Relaxed structures from a DFT study of these cases:
- rutile TiO2 with 2 Al for Ti and 1 O vacancy in 8 formula units; one quasi-random cell, stress-free
- anatase TiO2 with 2 Al for Ti and 1 O vacancy in 8 formula units; one quasi-random cell, stress-free
- α-PbO2-type TiO2 with 2 Al for Ti and 1 O vacancy in 8 formula units; one quasi-random cell, stress-free
- brookite TiO2 with 2 Al for Ti and 1 O vacancy in 8 formula units; one quasi-random cell, stress-free
- corundum Al2O3; stress-free

They can include metastable forms, forms that only their symmetry keeps from distorting, and reference structures, such as a clean host or a free molecule. Many lattices were held, and may come from another functional. Learned potentials proposed many of the starting structures, and made any amorphous part.

A crystal, started in the rutile structure (Al2Ti6O15), loosely relaxed in PBEsol with the lattice free:
{"group": "Cm", "cell": {"a": 13.412, "b": 6.326, "c": 6.583, "beta": 118.96}, "sites": [["Al", "2a", 0.0018, 0.5, 0.4346], ["Al", "2a", 0.1405, 0.5, 0.1684], ["O", "2a", 0.004, 0.5, 0.1617], ["O", "2a", 0.243, 0, 0.9451], ["O", "2a", 0.246, 0.5, 0.0565], ["O", "2a", 0.2522, 0, 0.5608], ["O", "2a", 0.2571, 0.5, 0.4604], ["O", "2a", 0.4997, 0.5, 0.2981], ["O", "2a", 0.4998, 0.5, 0.6933], ["O", "4b", 0.1186, 0.3091, 0.6126], ["O", "4b", 0.127, 0.2022, 0.1238], ["O", "4b", 0.3756, 0.3013, 0.8723], ["O", "4b", 0.3829, 0.1902, 0.3739], ["Ti", "2a", 0.0044, 0, 0.9977], ["Ti", "2a", 0.1136, 0, 0.6008], ["Ti", "2a", 0.2461, 0.5, 0.7691], ["Ti", "2a", 0.2548, 0, 0.275], ["Ti", "2a", 0.3579, 0, 0.8902], ["Ti", "2a", 0.3718, 0.5, 0.3813]]}

A crystal, started in the rutile structure (Al2Ti6O15), loosely relaxed in PBEsol with the lattice free:
{"group": "Cm", "cell": {"a": 13.427, "b": 6.324, "c": 6.535, "beta": 118.54}, "sites": [["Al", "2a", 0.3743, 0.5, 0.3574], ["Al", "2a", 0.4835, 0, 0.4506], ["O", "2a", 0.1223, 0.5, 0.4599], ["O", "2a", 0.1258, 0, 0.9214], ["O", "2a", 0.1277, 0, 0.3173], ["O", "2a", 0.3716, 0, 0.1542], ["O", "2a", 0.3773, 0, 0.5566], ["O", "2a", 0.3775, 0.5, 0.0636], ["O", "2a", 0.3816, 0.5, 0.6679], ["O", "4b", 0.0072, 0.3083, 0.9948], ["O", "4b", 0.2483, 0.3093, 0.2396], ["O", "4b", 0.2496, 0.1993, 0.7419], ["O", "4b", 0.4981, 0.2975, 0.4901], ["Ti", "2a", 0.0117, 0, 0.0197], ["Ti", "2a", 0.114, 0, 0.6101], ["Ti", "2a", 0.127, 0.5, 0.1848], ["Ti", "2a", 0.2536, 0, 0.2251], ["Ti", "2a", 0.2741, 0.5, 0.7456], ["Ti", "2a", 0.3723, 0, 0.8386]]}

A crystal, started in the rutile structure (Al2Ti6O15), loosely relaxed in PBEsol with the lattice free:
{"group": "Cm", "cell": {"a": 13.444, "b": 6.314, "c": 6.55, "beta": 118.71}, "sites": [["Al", "2a", 0.0162, 0.5, 0.5388], ["Al", "2a", 0.3754, 0.5, 0.3747], ["O", "2a", 0.1196, 0, 0.3214], ["O", "2a", 0.1226, 0, 0.9303], ["O", "2a", 0.1239, 0.5, 0.4368], ["O", "2a", 0.1285, 0.5, 0.8358], ["O", "2a", 0.3745, 0.5, 0.0746], ["O", "2a", 0.3748, 0.5, 0.6744], ["O", "2a", 0.379, 0, 0.5356], ["O", "4b", 0.2534, 0.3009, 0.2522], ["O", "4b", 0.2549, 0.1919, 0.7551], ["O", "4b", 0.4955, 0.1913, 0.0004], ["O", "4b", 0.4988, 0.2975, 0.4949], ["Ti", "2a", 0.1153, 0, 0.6269], ["Ti", "2a", 0.1284, 0.5, 0.1554], ["Ti", "2a", 0.2284, 0, 0.248], ["Ti", "2a", 0.2477, 0.5, 0.7708], ["Ti", "2a", 0.3746, 0, 0.8089], ["Ti", "2a", 0.4847, 0.5, 0.9747]]}

A crystal, started in the rutile structure (Al2Ti6O15), loosely relaxed in PBEsol with the lattice free:
{"group": "Cm", "cell": {"a": 13.457, "b": 6.322, "c": 6.538, "beta": 118.7}, "sites": [["Al", "2a", 0.0061, 0.5, 0.509], ["Al", "2a", 0.3785, 0.5, 0.3892], ["O", "2a", 0.1227, 0.5, 0.4241], ["O", "2a", 0.1249, 0.5, 0.8192], ["O", "2a", 0.1253, 0, 0.2858], ["O", "2a", 0.3699, 0.5, 0.0776], ["O", "2a", 0.3729, 0.5, 0.6789], ["O", "2a", 0.3828, 0, 0.1945], ["O", "2a", 0.3862, 0, 0.5913], ["O", "4b", 0.0018, 0.3005, 0.9989], ["O", "4b", 0.0035, 0.1953, 0.5066], ["O", "4b", 0.2463, 0.1906, 0.7514], ["O", "4b", 0.2535, 0.3009, 0.2529], ["Ti", "2a", 0.1185, 0, 0.5598], ["Ti", "2a", 0.1304, 0.5, 0.1129], ["Ti", "2a", 0.2378, 0.5, 0.7193], ["Ti", "2a", 0.2752, 0, 0.3048], ["Ti", "2a", 0.3755, 0, 0.9008], ["Ti", "2a", 0.4759, 0.5, 0.9978]]}

A crystal, started in the rutile structure (Al2Ti6O15), relaxed in PBEsol with the lattice free:
{"group": "Cm", "cell": {"a": 13.461, "b": 6.328, "c": 6.589, "beta": 119.25}, "sites": [["Al", "2a", 0.3767, 0.5, 0.4323], ["Al", "2a", 0.4971, 0, 0.4979], ["O", "2a", 0.116, 0.5, 0.413], ["O", "2a", 0.1219, 0.5, 0.8088], ["O", "2a", 0.1279, 0, 0.3157], ["O", "2a", 0.1342, 0, 0.9267], ["O", "2a", 0.3763, 0.5, 0.7077], ["O", "2a", 0.3788, 0, 0.1848], ["O", "2a", 0.3797, 0, 0.5792], ["O", "4b", 0.0022, 0.3001, 0.0049], ["O", "4b", 0.2515, 0.2001, 0.7542], ["O", "4b", 0.2577, 0.3104, 0.2583], ["O", "4b", 0.4949, 0.306, 0.4947], ["Ti", "2a", 0.0218, 0, 0.9858], ["Ti", "2a", 0.1155, 0, 0.5924], ["Ti", "2a", 0.1298, 0.5, 0.0995], ["Ti", "2a", 0.2306, 0.5, 0.6949], ["Ti", "2a", 0.2661, 0, 0.2809], ["Ti", "2a", 0.3744, 0, 0.8926]]}

A crystal, started in the rutile structure (Al2Ti6O15), relaxed in r2SCAN+rVV10 with the lattice free:
{"group": "Cm", "cell": {"a": 13.468, "b": 6.32, "c": 6.56, "beta": 119.13}, "sites": [["Al", "2a", 0.3767, 0.5, 0.4308], ["Al", "2a", 0.4971, 0, 0.4976], ["O", "2a", 0.1162, 0.5, 0.4141], ["O", "2a", 0.1207, 0.5, 0.8078], ["O", "2a", 0.1287, 0, 0.3174], ["O", "2a", 0.1336, 0, 0.9266], ["O", "2a", 0.3762, 0.5, 0.7056], ["O", "2a", 0.3796, 0, 0.1858], ["O", "2a", 0.3801, 0, 0.5792], ["O", "4b", 0.0022, 0.2997, 0.0058], ["O", "4b", 0.2516, 0.2006, 0.7555], ["O", "4b", 0.2584, 0.3108, 0.2575], ["O", "4b", 0.4942, 0.306, 0.4932], ["Ti", "2a", 0.0209, 0, 0.9861], ["Ti", "2a", 0.1147, 0, 0.5927], ["Ti", "2a", 0.1302, 0.5, 0.101], ["Ti", "2a", 0.2311, 0.5, 0.6966], ["Ti", "2a", 0.2662, 0, 0.2797], ["Ti", "2a", 0.3744, 0, 0.8914]]}

A crystal, started in the rutile structure (Al2Ti6O15), relaxed in LDA with the lattice free:
{"group": "Cm", "cell": {"a": 13.36, "b": 6.276, "c": 6.511, "beta": 119.11}, "sites": [["Al", "2a", 0.3769, 0.5, 0.4321], ["Al", "2a", 0.4969, 0, 0.4977], ["O", "2a", 0.1154, 0.5, 0.411], ["O", "2a", 0.1217, 0.5, 0.8089], ["O", "2a", 0.1281, 0, 0.3159], ["O", "2a", 0.1354, 0, 0.9278], ["O", "2a", 0.3762, 0.5, 0.7086], ["O", "2a", 0.3789, 0, 0.184], ["O", "2a", 0.3798, 0, 0.5807], ["O", "4b", 0.0022, 0.2997, 0.0051], ["O", "4b", 0.2511, 0.2002, 0.7536], ["O", "4b", 0.2579, 0.3102, 0.259], ["O", "4b", 0.4948, 0.3054, 0.4954], ["Ti", "2a", 0.0218, 0, 0.9863], ["Ti", "2a", 0.116, 0, 0.5938], ["Ti", "2a", 0.1299, 0.5, 0.1021], ["Ti", "2a", 0.2303, 0.5, 0.6951], ["Ti", "2a", 0.2659, 0, 0.2779], ["Ti", "2a", 0.3744, 0, 0.8884]]}

A crystal, started in the brookite structure (2 Al, 15 O and 6 Ti atoms), loosely relaxed in PBEsol with the lattice free:
23
Lattice="-0.0808 0.0642 5.1093 -0.1465 5.4714 0.0683 -9.1894 0.2473 0.1451" pbc="T T T"
O -7.191 2.384 0.374
O -6.934 5.167 0.495
O -4.701 3.241 0.62
Ti -1.386 4.992 0.742
Ti -3.294 2.128 0.87
O -9.186 1.114 1.117
O -4.479 0.824 1.677
O -0.213 3.635 1.666
Ti -8.194 2.533 2.034
Ti -6.169 5.414 2.271
O -2.318 4.811 2.388
O -2.577 2.105 2.551
O -6.844 3.685 2.92
O -7.162 1.023 3.054
Al -3.305 0.45 3.161
Ti -1.211 3.429 3.39
O -9.205 2.261 3.685
O -4.957 5.013 3.739
O -0.285 4.809 4.241
Al -8.168 1.009 4.665
Ti -6.176 3.85 4.724
O -2.678 0.736 4.889
O -2.239 3.431 4.988

A crystal, started in the brookite structure (2 Al, 15 O and 6 Ti atoms), loosely relaxed in PBEsol with the lattice free:
23
Lattice="0.0972 0.0848 5.1609 0.0948 5.4167 0.0914 -9.204 -0.1581 -0.1747" pbc="T T T"
O -7.019 1.986 0.045
O -6.628 4.728 0.134
Ti -3.216 2.226 0.505
O -9.086 0.707 0.786
O -4.56 3.565 0.758
Ti -1.102 4.952 0.891
O -9.108 3.439 1.542
Ti -8.002 1.909 1.717
Ti -5.869 4.576 1.887
O -2.981 1.683 2.15
O -1.962 4.732 2.537
O -6.985 0.526 2.632
O -6.595 3.162 2.696
O -4.576 4.659 3.262
Al -3.331 0.432 3.388
O -8.948 1.803 3.42
Ti -0.669 3.578 3.491
O -8.936 4.621 4.168
O -4.393 1.798 4.291
Al -7.804 0.588 4.355
Ti -5.616 3.233 4.443
O -2.356 0.589 4.919
O -1.781 3.423 5.059

A crystal, started in the brookite structure (2 Al, 15 O and 6 Ti atoms), relaxed in PBEsol with the lattice free:
23
Lattice="-0.0866 -0.0539 5.1013 0.1362 5.4795 -0.0572 -9.2226 -0.2296 0.155" pbc="T T T"
O -6.546 4.669 0.188
O -6.933 1.777 0.392
Ti -3.084 2.43 0.592
Ti -0.982 5.13 0.708
O -9.006 0.679 1.083
O -4.652 3.331 1.052
O -9.14 3.384 1.754
Ti -5.825 4.741 1.907
Ti -7.965 1.945 2.112
O -4.521 0.21 2.256
O -2.382 2.194 2.304
O -1.895 5.002 2.342
O -6.54 3.209 2.908
O -7.117 0.409 2.976
Al -3.151 0.818 3.217
Ti -0.946 3.493 3.22
O -9.038 1.76 3.675
O -4.358 1.945 4.171
O -9.167 4.482 4.309
Al -8.043 0.345 4.592
Ti -5.895 2.855 4.668
O -2.445 0.697 4.918
O -2.056 3.53 4.865

A crystal, started in the brookite structure (2 Al, 15 O and 6 Ti atoms), loosely relaxed in r2SCAN+rVV10 with the lattice free:
23
Lattice="-0.02 -0.0241 5.0955 0.0402 5.4095 -0.0257 -9.1055 -0.0685 0.0368" pbc="T T T"
O -6.554 4.786 0.11
O -6.889 1.937 0.277
Ti -3.205 2.246 0.7
Ti -1.094 5.008 0.757
O -4.574 3.509 0.902
O -8.924 0.834 0.999
O -9.043 3.54 1.703
Ti -5.758 4.943 1.747
O -4.351 0.624 1.89
Ti -7.904 2.096 1.989
O -2.335 2.204 2.368
O -2.008 4.905 2.417
O -6.37 3.388 2.796
O -6.937 0.598 2.862
Al -3.103 0.824 3.217
Ti -0.993 3.428 3.308
O -8.904 1.886 3.584
O -4.356 1.837 4.19
O 0.017 4.672 4.204
Al -7.898 0.529 4.476
Ti -5.767 2.994 4.534
O -2.398 0.632 4.906
O -2.013 3.362 4.964

A crystal, started in the brookite structure (2 Al, 15 O and 6 Ti atoms), loosely relaxed in LDA with the lattice free:
23
Lattice="-0.0151 -0.0286 5.0578 0.0369 5.3609 -0.0306 -9.0351 -0.0628 0.0282" pbc="T T T"
O -6.503 4.746 0.087
O -6.832 1.925 0.273
Ti -3.197 2.205 0.702
Ti -1.084 4.954 0.753
O -4.546 3.481 0.891
O -8.853 0.829 0.995
O -8.976 3.51 1.675
Ti -5.711 4.907 1.709
O -4.305 0.644 1.841
Ti -7.833 2.096 1.969
O -2.31 2.191 2.347
O -1.999 4.85 2.397
O -6.868 0.593 2.83
O -6.322 3.364 2.758
Al -3.074 0.811 3.193
Ti -0.996 3.386 3.29
O -8.83 1.874 3.551
O -4.324 1.818 4.147
O 0.011 4.629 4.167
Al -7.835 0.529 4.435
Ti -5.719 2.972 4.486
O -2.381 0.613 4.877
O -1.993 3.314 4.931
